Relaxed structures: In5Sn

Films of In5Sn with (10-10) faces were cut to different thicknesses. Each has the bulk's composition, and bare surfaces. Indices refer to the conventional cell of the ordered crystal (R32). On the hexagonal axes of the simpler crystal in which In and Sn aren't told apart, (10-10) is of the type {11-20}. The in-plane lattice was held at the bulk's, and all atoms relaxed.

The (10-10) surface of In5Sn (R32), 4.9 Å film, relaxed in PBEsol:
18
Lattice="5.7166 0 0 0 16.4331 0 0 0 16.3242" pbc="T T F"
In 1.175 11.521 6.044
In 2.548 8.723 6.28
In 1.223 6.062 6.602
In 2.74 14.108 6.555
Sn 2.351 3.268 6.959
In 1.405 0.36 7.098
In 4.068 11.212 7.589
In 5.261 8.351 7.995
In 4.134 5.478 8.162
Sn 0.056 13.694 8.162
In 5.261 2.604 8.33
In 4.068 16.177 8.735
In 1.405 10.595 9.226
Sn 2.351 7.688 9.365
In 1.223 4.893 9.723
In 2.74 13.281 9.769
In 2.548 2.232 10.044
In 1.175 15.868 10.281

The (10-10) surface of In5Sn (R32), 6.6 Å film, relaxed in PBEsol:
24
Lattice="5.7166 0 0 0 16.4331 0 0 0 17.973" pbc="T T F"
In 1.077 5.346 6.238
In 2.754 13.577 6.4
In 0.922 10.857 6.56
Sn 2.578 2.694 6.788
In 2.483 8.139 6.846
In 4.037 5.494 7.372
In 1.567 16.303 7.37
Sn 5.588 13.519 7.909
In 3.708 10.934 8.039
In 5.497 2.804 8.114
In 5.431 8.216 8.227
In 4.373 16.307 8.529
In 1.515 5.604 9.444
In 2.573 13.695 9.746
In 2.639 2.674 9.859
In 0.85 10.977 9.934
Sn 2.73 8.392 10.064
In 4.426 5.608 10.603
In 1.179 16.417 10.601
In 5.341 13.771 11.127
Sn 5.436 2.784 11.185
In 3.78 11.054 11.413
In 5.613 8.334 11.573
In 3.936 0.132 11.735

The (10-10) surface of In5Sn (R32), 8.2 Å film, relaxed in PBEsol:
30
Lattice="5.7166 0 0 0 16.4331 0 0 0 19.6217" pbc="T T F"
In 0.778 11.149 6.462
In 0.856 16.39 6.494
In 2.922 13.725 6.607
In 1.07 5.335 6.749
In 2.699 8.227 6.668
Sn 3.057 2.57 6.801
In 0.158 2.637 8.145
In 3.897 5.508 8.137
In 5.618 8.271 8.117
In 3.731 10.948 8.061
In 3.683 16.373 8.244
Sn 0.113 13.733 8.272
In 0.9 10.945 9.704
In 0.787 0 9.811
In 3.006 2.88 9.815
Sn 2.835 8.217 9.811
In 3.006 13.553 9.807
In 0.9 5.488 9.918
In 3.683 0.06 11.378
Sn 0.113 2.7 11.35
In 5.618 8.163 11.505
In 3.897 10.925 11.485
In 0.158 13.796 11.477
In 3.731 5.485 11.561
Sn 3.057 13.863 12.82
In 1.07 11.098 12.872
In 2.922 2.708 13.015
In 2.699 8.207 12.954
In 0.856 0.044 13.128
In 0.778 5.284 13.159

The (10-10) surface of In5Sn (R32), 9.9 Å film, relaxed in PBEsol:
36
Lattice="5.7166 0 0 0 16.4331 0 0 0 21.2705" pbc="T T F"
In 0.881 5.512 6.717
In 0.911 11.016 6.708
In 2.895 13.692 6.694
In 0.901 16.344 6.657
In 2.827 8.233 6.835
Sn 3.107 2.748 6.965
In 0.229 2.68 8.011
In 5.688 8.282 8.039
In 3.726 5.525 8.196
In 3.728 10.969 8.194
Sn 0.018 13.7 8.192
In 3.722 16.393 8.181
In 0.877 0.014 9.832
In 0.849 5.48 9.84
In 0.862 10.941 9.893
In 2.884 13.669 9.89
In 2.963 2.784 9.966
Sn 2.947 8.197 10.012
Sn 0.088 2.758 11.259
In 0.105 8.172 11.305
In 3.721 0.014 11.378
In 3.707 5.476 11.431
In 3.736 10.941 11.438
In 0.026 13.719 11.381
In 0.868 5.431 13.075
In 0.864 10.995 13.089
Sn 2.877 13.688 13.078
In 0.87 16.419 13.077
In 2.829 2.673 13.231
In 3.087 8.275 13.259
Sn 0.248 8.207 14.305
In 5.686 2.723 14.435
In 3.739 5.444 14.553
In 3.759 11.044 14.614
In 0.037 13.696 14.576
In 3.769 16.372 14.562
